Relaxed surfaces of MoO8Ta2 (Cmcm)

Miller indices refer to the conventional cell with roughly a = 12.7 Å, b = 3.8 Å, c = 12.7 Å. A slab's termination, or an adsorbate's site, needn't be the most stable one. Unless it was free, the lattice is the bulk crystal's, which may come from another functional.

A (001) slab (2 Mo, 16 O and 4 Ta atoms), relaxed in r2SCAN+rVV10 with the first 9 atoms held:
22
Lattice="3.7793 0 0 1.8896 6.3388 0 0 0 27.5816" pbc="T T F"
O 1.232 0 11.973
Ta 4.236 1.763 11.973
O 2.272 2.463 11.973
O 4.161 3.876 11.973
Ta 2.346 4.576 11.973
O 3.796 1.342 13.791
O 1.907 4.997 13.791
Mo 0 0 15.143
O 1.89 0 15.143
O 0.073 0.016 7.41
Mo 3.673 0.001 9.074
O 3.821 6.319 9.242
O 3.89 1.583 10.08
O 2.005 4.749 10.095
O 3.789 1.739 16.358
O 1.909 5.399 16.654
Ta 3.79 2.225 18.065
O 1.901 2.73 18.36
O 3.792 4.33 18.483
O 3.788 0.569 18.894
Ta 1.902 4.915 18.874
O 1.907 4.701 20.573

A (100) slab (4 Mo, 32 O and 8 Ta atoms), relaxed in r2SCAN+rVV10 with the first 16 atoms held:
44
Lattice="3.7793 0 0 0 12.6816 0 0 0 26.1646" pbc="T T F"
O 3.762 1.352 11.254
O 3.762 4.988 11.254
O 0.017 7.693 11.254
O 0.017 11.329 11.254
Ta 3.323 3.17 11.676
Ta 0.457 9.511 11.676
O 1.508 3.17 12.376
O 2.272 9.511 12.376
O 3.397 3.17 13.789
O 0.382 9.511 13.789
Ta 1.433 3.17 14.489
Ta 2.346 9.511 14.489
O 1.873 1.352 14.91
O 1.873 4.988 14.91
O 1.907 7.693 14.91
O 1.907 11.329 14.91
O 1.558 3.17 7.367
O 2.221 9.511 7.367
Ta 3.201 3.17 8.179
Ta 0.578 9.511 8.179
O 3.734 1.346 8.552
O 3.734 4.995 8.552
O 0.046 7.686 8.552
O 0.046 11.336 8.552
Mo 0 0 9.879
O 1.89 0 9.913
O 2.503 3.17 9.91
Mo 0 6.341 9.879
O 1.89 6.341 9.913
O 1.276 9.511 9.91
O 0 0 16.251
Mo 1.89 0 16.286
O 0.614 3.17 16.255
O 0 6.341 16.251
Mo 1.89 6.341 16.286
O 3.165 9.511 16.255
O 1.844 1.346 17.613
O 1.844 4.995 17.613
O 1.935 7.686 17.613
O 1.935 11.336 17.613
Ta 1.311 3.17 17.985
Ta 2.468 9.511 17.985
O 3.448 3.17 18.798
O 0.332 9.511 18.798

A (110) slab (6 Mo, 48 O and 12 Ta atoms), relaxed in r2SCAN+rVV10 with the first 24 atoms held:
66
Lattice="6.6145 0 0 0 12.6816 0 0 0 25.7653" pbc="T T F"
O 6.075 0 11.072
O 6.075 6.341 11.072
O 1.93 9.511 11.409
O 5.887 9.511 11.702
Ta 3.976 9.511 11.941
O 1.711 3.17 12.142
O 4.244 1.352 12.516
O 4.244 4.988 12.516
O 4.254 7.693 12.483
O 4.254 11.329 12.483
Ta 3.715 3.17 12.817
Mo 5.535 0 12.883
Mo 5.535 6.341 12.883
Ta 0.74 9.511 12.949
O 0.211 7.693 13.25
O 0.211 11.329 13.25
O 0.201 1.352 13.282
O 0.201 4.988 13.282
O 2.744 9.511 13.624
Ta 0.48 3.17 13.824
O 5.183 3.17 14.063
O 2.526 3.17 14.356
O 4.995 0 14.694
O 4.995 6.341 14.694
O 0.479 6.351 7.429
O 3.204 9.39 7.696
O 0.28 9.522 8.037
Ta 4.962 9.47 8.48
O 5.491 1.406 8.593
O 2.963 3.117 8.579
O 5.403 11.443 8.648
O 5.387 4.817 8.712
O 5.303 7.703 8.9
Mo 0.066 6.231 9.05
Ta 1.834 9.444 9.13
Ta 4.785 3.1 9.22
O 1.296 11.392 9.403
Mo 6.591 12.679 9.396
O 1.307 1.304 9.499
O 1.391 7.7 9.51
O 1.312 4.96 9.642
O 3.843 9.73 10.015
Ta 1.671 3.14 10.126
O 6.352 3.091 10.403
O 3.678 3.128 10.807
O 0.777 9.468 14.958
O 4.718 9.432 15.363
Ta 2.784 9.481 15.639
O 0.613 3.389 15.75
O 3.143 11.301 16.124
O 3.064 1.36 16.256
O 3.148 7.645 16.266
O 3.159 5.051 16.363
Mo 4.479 6.338 16.369
Ta 6.285 9.441 16.545
Ta 2.622 3.103 16.635
Mo 4.389 12.572 16.715
O 5.767 1.362 16.865
O 5.667 5.102 17.117
O 5.683 11.158 17.053
O 5.579 7.747 17.172
O 1.492 9.458 17.186
Ta 6.108 3.129 17.286
O 4.175 3.181 17.728
O 1.251 3.049 18.07
O 3.976 0.011 18.337

A (001) slab (4 Mo, 32 O and 8 Ta atoms), relaxed in r2SCAN+rVV10 with the first 24 atoms held:
44
Lattice="3.7793 0 0 1.8896 6.3388 0 0 0 40.2633" pbc="T T F"
O 3.796 1.342 13.791
O 1.907 4.997 13.791
Mo 0 0 15.143
O 1.89 0 15.143
O 3.762 1.342 16.496
O 1.873 4.997 16.496
O 2.548 0 18.314
Ta 3.323 1.763 18.314
O 1.508 2.463 18.314
O 3.397 3.876 18.314
Ta 1.433 4.576 18.314
O 3.762 1.342 20.132
O 1.873 4.997 20.132
Mo 0 0 21.484
O 1.89 0 21.484
O 3.796 1.342 22.837
O 1.907 4.997 22.837
O 1.232 0 24.655
Ta 4.236 1.763 24.655
O 2.272 2.463 24.655
O 4.161 3.876 24.655
Ta 2.346 4.576 24.655
O 3.796 1.342 26.472
O 1.907 4.997 26.472
O 0.039 0 7.488
Mo 3.671 0 9.15
O 1.918 0 9.347
O 3.838 1.678 10.049
O 1.949 4.661 10.049
O 0.916 0 11.831
Ta 4.121 1.813 11.952
O 2.183 2.425 12.025
O 4.073 3.914 12.025
Ta 2.232 4.526 11.952
O 1.834 0.107 27.824
Mo 5.437 6.28 27.794
O 3.763 1.681 29.032
O 1.903 5.324 29.266
Ta 3.789 2.159 30.732
O 1.902 2.665 31.028
O 3.795 4.273 31.123
O 3.795 0.492 31.546
Ta 1.906 4.847 31.521
O 1.909 4.625 33.218

A (100) slab (6 Mo, 48 O and 12 Ta atoms), relaxed in r2SCAN+rVV10 with the first 26 atoms held:
66
Lattice="3.7793 0 0 0 12.6816 0 0 0 32.5034" pbc="T T F"
O 1.508 3.17 12.376
O 2.272 9.511 12.376
O 3.397 3.17 13.789
O 0.382 9.511 13.789
Ta 1.433 3.17 14.489
Ta 2.346 9.511 14.489
O 1.873 1.352 14.91
O 1.873 4.988 14.91
O 1.907 7.693 14.91
O 1.907 11.329 14.91
O 0 0 16.252
Mo 1.89 0 16.252
O 0.658 3.17 16.252
O 0 6.341 16.252
Mo 1.89 6.341 16.252
O 3.121 9.511 16.252
O 1.873 1.352 17.593
O 1.873 4.988 17.593
O 1.907 7.693 17.593
O 1.907 11.329 17.593
Ta 1.433 3.17 18.015
Ta 2.346 9.511 18.015
O 3.397 3.17 18.715
O 0.382 9.511 18.715
O 1.508 3.17 20.128
O 2.272 9.511 20.128
O 1.526 3.17 7.363
O 2.253 9.511 7.363
Ta 3.168 3.17 8.174
Ta 0.612 9.511 8.174
O 3.714 1.334 8.507
O 3.714 5.007 8.507
O 0.065 7.675 8.507
O 0.065 11.347 8.507
Mo 0 0 9.826
Mo 0 6.341 9.826
O 1.89 0 9.895
O 2.501 3.17 9.899
O 1.89 6.341 9.895
O 1.278 9.511 9.899
O 3.765 1.382 11.193
O 3.765 4.958 11.193
O 0.015 7.723 11.193
O 0.015 11.299 11.193
Ta 3.349 3.17 11.686
Ta 0.431 9.511 11.686
Ta 3.349 3.17 20.817
Ta 0.431 9.511 20.817
O 3.765 1.382 21.31
O 3.765 4.958 21.31
O 0.015 7.723 21.31
O 0.015 11.299 21.31
O 1.89 0 22.608
O 2.501 3.17 22.604
O 1.89 6.341 22.608
O 1.278 9.511 22.604
Mo 0 0 22.677
Mo 0 6.341 22.677
O 3.714 1.334 23.996
O 3.714 5.007 23.996
O 0.065 7.675 23.996
O 0.065 11.347 23.996
Ta 3.168 3.17 24.33
Ta 0.612 9.511 24.33
O 1.526 3.17 25.14
O 2.253 9.511 25.14
